Relaxed structures from a DFT study of HF adsorbed on Al-terminated θ-CuAl2(001)

They can include metastable forms and reference structures, such as a clean host or a free molecule. Learned potentials proposed many of the starting structures, and made any amorphous part.

A slab (Al64Cu24FH), relaxed in rev-vdW-DF2 with the first 48 atoms held:
90
Lattice="12.0884 0 0 0 12.0884 0 0 0 22.5" pbc="T T F"
Al 3.979 0.957 6
Al 10.023 0.957 6
Al 0.957 2.065 6
Al 7.001 2.065 6
Al 5.088 3.979 6
Al 11.132 3.979 6
Al 2.065 5.088 6
Al 8.11 5.088 6
Al 3.979 7.001 6
Al 10.023 7.001 6
Al 0.957 8.11 6
Al 7.001 8.11 6
Al 5.088 10.023 6
Al 11.132 10.023 6
Al 2.065 11.132 6
Al 8.11 11.132 6
Cu 0 0 7.218
Cu 6.044 0 7.218
Cu 3.022 3.022 7.218
Cu 9.066 3.022 7.218
Cu 0 6.044 7.218
Cu 6.044 6.044 7.218
Cu 3.022 9.066 7.218
Cu 9.066 9.066 7.218
Al 2.065 0.957 8.435
Al 8.11 0.957 8.435
Al 5.088 2.065 8.435
Al 11.132 2.065 8.435
Al 0.957 3.979 8.435
Al 7.001 3.979 8.435
Al 3.979 5.088 8.435
Al 10.023 5.088 8.435
Al 2.065 7.001 8.435
Al 8.11 7.001 8.435
Al 5.088 8.11 8.435
Al 11.132 8.11 8.435
Al 0.957 10.023 8.435
Al 7.001 10.023 8.435
Al 3.979 11.132 8.435
Al 10.023 11.132 8.435
Cu 0 0 9.653
Cu 6.044 0 9.653
Cu 3.022 3.022 9.653
Cu 9.066 3.022 9.653
Cu 0 6.044 9.653
Cu 6.044 6.044 9.653
Cu 3.022 9.066 9.653
Cu 9.066 9.066 9.653
Al 3.967 0.946 10.815
Al 10.012 0.954 10.816
Al 0.93 2.092 10.81
Al 6.989 2.079 10.816
Al 5.096 3.97 10.816
Al 11.12 3.99 10.846
Al 2.067 5.099 10.817
Al 8.12 5.102 10.824
Al 3.962 6.987 10.814
Al 10.007 6.991 10.825
Al 0.942 8.122 10.816
Al 6.975 8.135 10.787
Al 5.091 10.02 10.82
Al 11.14 10.014 10.817
Al 2.076 11.144 10.815
Al 8.123 11.149 10.814
Cu 6.044 0.005 12.127
Cu 12.086 0.007 12.121
Cu 3.014 3.023 12.12
Cu 9.061 3.033 12.125
Cu 6.041 6.047 12.126
Cu 12.077 6.049 12.128
Cu 3.017 9.067 12.126
Cu 9.063 9.069 12.124
Al 2.091 0.93 13.093
Al 8.145 0.931 13.101
Al 5.103 2.093 13.106
Al 11.153 2.1 13.109
Al 6.959 3.941 13.096
Al 0.921 3.955 13.108
Al 3.944 5.112 13.104
Al 9.935 5.174 13.111
Al 2.091 6.967 13.1
Al 8.031 7.08 13.145
Al 5.108 8.145 13.092
Al 11.168 8.153 13.097
Al 0.93 10.007 13.107
Al 6.967 10.002 13.093
Al 3.946 11.164 13.106
Al 9.998 11.165 13.106
H 8.819 6.293 15.073
F 8.141 6.973 15.33

A slab (Al64Cu24FH), relaxed in rev-vdW-DF2 with the first 48 atoms held:
90
Lattice="12.0884 0 0 0 12.0884 0 0 0 22.5" pbc="T T F"
Al 3.979 0.957 6
Al 10.023 0.957 6
Al 0.957 2.065 6
Al 7.001 2.065 6
Al 5.088 3.979 6
Al 11.132 3.979 6
Al 2.065 5.088 6
Al 8.11 5.088 6
Al 3.979 7.001 6
Al 10.023 7.001 6
Al 0.957 8.11 6
Al 7.001 8.11 6
Al 5.088 10.023 6
Al 11.132 10.023 6
Al 2.065 11.132 6
Al 8.11 11.132 6
Cu 0 0 7.218
Cu 6.044 0 7.218
Cu 3.022 3.022 7.218
Cu 9.066 3.022 7.218
Cu 0 6.044 7.218
Cu 6.044 6.044 7.218
Cu 3.022 9.066 7.218
Cu 9.066 9.066 7.218
Al 2.065 0.957 8.435
Al 8.11 0.957 8.435
Al 5.088 2.065 8.435
Al 11.132 2.065 8.435
Al 0.957 3.979 8.435
Al 7.001 3.979 8.435
Al 3.979 5.088 8.435
Al 10.023 5.088 8.435
Al 2.065 7.001 8.435
Al 8.11 7.001 8.435
Al 5.088 8.11 8.435
Al 11.132 8.11 8.435
Al 0.957 10.023 8.435
Al 7.001 10.023 8.435
Al 3.979 11.132 8.435
Al 10.023 11.132 8.435
Cu 0 0 9.653
Cu 6.044 0 9.653
Cu 3.022 3.022 9.653
Cu 9.066 3.022 9.653
Cu 0 6.044 9.653
Cu 6.044 6.044 9.653
Cu 3.022 9.066 9.653
Cu 9.066 9.066 9.653
Al 6.957 2.107 10.746
Al 11.173 9.979 10.746
Al 3.959 0.946 10.818
Al 0.937 2.078 10.805
Al 5.077 3.985 10.817
Al 11.144 3.959 10.805
Al 2.066 5.088 10.834
Al 8.131 5.09 10.822
Al 3.962 6.984 10.803
Al 10.013 6.981 10.818
Al 0.963 8.099 10.817
Al 6.984 8.107 10.816
Al 5.085 10.006 10.816
Al 2.068 11.153 10.822
Al 8.135 11.157 10.827
Al 10.047 0.981 10.91
Cu 12.071 0.034 12.138
Cu 3.024 3.033 12.124
Cu 9.101 3.005 12.138
Cu 0.011 6.046 12.124
Cu 6.056 6.025 12.122
Cu 3.003 9.078 12.122
Cu 9.04 9.054 12.123
Cu 6.032 12.062 12.123
Al 8.041 0.991 13.031
Al 10.057 11.063 13.031
Al 2.063 0.972 13.125
Al 5.116 2.082 13.098
Al 0.856 3.878 13.055
Al 6.986 3.929 13.097
Al 3.956 5.126 13.105
Al 10.038 5.085 13.125
Al 8.167 6.926 13.092
Al 2.104 6.978 13.105
Al 5.037 8.059 13.138
Al 11.149 8.138 13.098
Al 6.878 9.9 13.05
Al 0.906 10.008 13.097
Al 3.904 11.189 13.092
Al 11.105 2.038 13.45
H 8.982 12.004 14.063
F 10.702 1.636 15.048

A slab (Al64Cu24FH), relaxed in rev-vdW-DF2 with the first 48 atoms held:
90
Lattice="12.0884 0 0 0 12.0884 0 0 0 22.5" pbc="T T F"
Al 3.979 0.957 6
Al 10.023 0.957 6
Al 0.957 2.065 6
Al 7.001 2.065 6
Al 5.088 3.979 6
Al 11.132 3.979 6
Al 2.065 5.088 6
Al 8.11 5.088 6
Al 3.979 7.001 6
Al 10.023 7.001 6
Al 0.957 8.11 6
Al 7.001 8.11 6
Al 5.088 10.023 6
Al 11.132 10.023 6
Al 2.065 11.132 6
Al 8.11 11.132 6
Cu 0 0 7.218
Cu 6.044 0 7.218
Cu 3.022 3.022 7.218
Cu 9.066 3.022 7.218
Cu 0 6.044 7.218
Cu 6.044 6.044 7.218
Cu 3.022 9.066 7.218
Cu 9.066 9.066 7.218
Al 2.065 0.957 8.435
Al 8.11 0.957 8.435
Al 5.088 2.065 8.435
Al 11.132 2.065 8.435
Al 0.957 3.979 8.435
Al 7.001 3.979 8.435
Al 3.979 5.088 8.435
Al 10.023 5.088 8.435
Al 2.065 7.001 8.435
Al 8.11 7.001 8.435
Al 5.088 8.11 8.435
Al 11.132 8.11 8.435
Al 0.957 10.023 8.435
Al 7.001 10.023 8.435
Al 3.979 11.132 8.435
Al 10.023 11.132 8.435
Cu 0 0 9.653
Cu 6.044 0 9.653
Cu 3.022 3.022 9.653
Cu 9.066 3.022 9.653
Cu 0 6.044 9.653
Cu 6.044 6.044 9.653
Cu 3.022 9.066 9.653
Cu 9.066 9.066 9.653
Al 11.173 3.934 10.745
Al 6.956 8.151 10.745
Al 3.962 0.94 10.803
Al 10.012 0.937 10.819
Al 0.963 2.054 10.817
Al 6.983 2.063 10.815
Al 5.085 3.961 10.815
Al 2.068 5.109 10.822
Al 8.135 5.113 10.827
Al 3.959 6.99 10.819
Al 0.937 8.122 10.805
Al 5.076 10.029 10.817
Al 11.144 10.003 10.805
Al 2.065 11.131 10.835
Al 8.131 11.134 10.822
Al 10.047 7.025 10.911
Cu 0.011 0.001 12.125
Cu 3.003 3.033 12.122
Cu 9.04 3.01 12.123
Cu 6.033 6.018 12.123
Cu 12.071 6.078 12.137
Cu 9.1 9.049 12.137
Cu 3.023 9.077 12.125
Cu 6.055 12.069 12.122
Al 10.059 5.018 13.032
Al 8.041 7.037 13.032
Al 2.104 0.934 13.105
Al 8.166 0.882 13.092
Al 5.036 2.014 13.138
Al 11.15 2.095 13.097
Al 6.878 3.856 13.05
Al 0.908 3.965 13.097
Al 3.904 5.144 13.092
Al 2.063 7.014 13.125
Al 5.117 8.128 13.097
Al 0.855 9.921 13.056
Al 6.987 9.974 13.097
Al 10.037 11.129 13.125
Al 3.956 11.17 13.105
Al 11.102 8.08 13.447
H 8.98 5.958 14.062
F 10.704 7.682 15.047

A slab (Al64Cu24FH), relaxed in rev-vdW-DF2 with the first 48 atoms held:
90
Lattice="12.0884 0 0 0 12.0884 0 0 0 22.5" pbc="T T F"
Al 3.979 0.957 6
Al 10.023 0.957 6
Al 0.957 2.065 6
Al 7.001 2.065 6
Al 5.088 3.979 6
Al 11.132 3.979 6
Al 2.065 5.088 6
Al 8.11 5.088 6
Al 3.979 7.001 6
Al 10.023 7.001 6
Al 0.957 8.11 6
Al 7.001 8.11 6
Al 5.088 10.023 6
Al 11.132 10.023 6
Al 2.065 11.132 6
Al 8.11 11.132 6
Cu 0 0 7.218
Cu 6.044 0 7.218
Cu 3.022 3.022 7.218
Cu 9.066 3.022 7.218
Cu 0 6.044 7.218
Cu 6.044 6.044 7.218
Cu 3.022 9.066 7.218
Cu 9.066 9.066 7.218
Al 2.065 0.957 8.435
Al 8.11 0.957 8.435
Al 5.088 2.065 8.435
Al 11.132 2.065 8.435
Al 0.957 3.979 8.435
Al 7.001 3.979 8.435
Al 3.979 5.088 8.435
Al 10.023 5.088 8.435
Al 2.065 7.001 8.435
Al 8.11 7.001 8.435
Al 5.088 8.11 8.435
Al 11.132 8.11 8.435
Al 0.957 10.023 8.435
Al 7.001 10.023 8.435
Al 3.979 11.132 8.435
Al 10.023 11.132 8.435
Cu 0 0 9.653
Cu 6.044 0 9.653
Cu 3.022 3.022 9.653
Cu 9.066 3.022 9.653
Cu 0 6.044 9.653
Cu 6.044 6.044 9.653
Cu 3.022 9.066 9.653
Cu 9.066 9.066 9.653
Al 0.915 2.11 10.746
Al 5.132 9.982 10.746
Al 3.954 0.931 10.827
Al 10.021 0.935 10.822
Al 7.003 2.083 10.816
Al 5.105 3.981 10.816
Al 11.126 3.99 10.817
Al 2.076 5.107 10.818
Al 8.127 5.104 10.803
Al 3.957 6.999 10.822
Al 10.023 7.001 10.834
Al 0.945 8.129 10.806
Al 7.012 8.104 10.817
Al 11.151 10.011 10.806
Al 8.13 11.142 10.818
Al 2.041 11.107 10.911
Cu 6.056 0.026 12.123
Cu 3.048 3.034 12.123
Cu 9.086 3.011 12.122
Cu 12.078 6.043 12.124
Cu 6.033 6.064 12.122
Cu 2.989 9.084 12.137
Cu 9.065 9.056 12.124
Cu 0.018 12.055 12.137
Al 2.031 1.025 13.032
Al 4.047 11.098 13.032
Al 8.185 0.9 13.092
Al 11.182 2.08 13.097
Al 5.21 2.188 13.051
Al 0.94 3.95 13.098
Al 7.052 4.03 13.138
Al 9.985 5.111 13.105
Al 3.922 5.162 13.092
Al 2.052 7.004 13.125
Al 8.133 6.963 13.105
Al 5.102 8.16 13.097
Al 11.233 8.211 13.056
Al 6.973 10.006 13.098
Al 10.026 11.118 13.125
Al 0.985 10.052 13.447
H 3.109 0.087 14.063
F 1.388 10.454 15.044
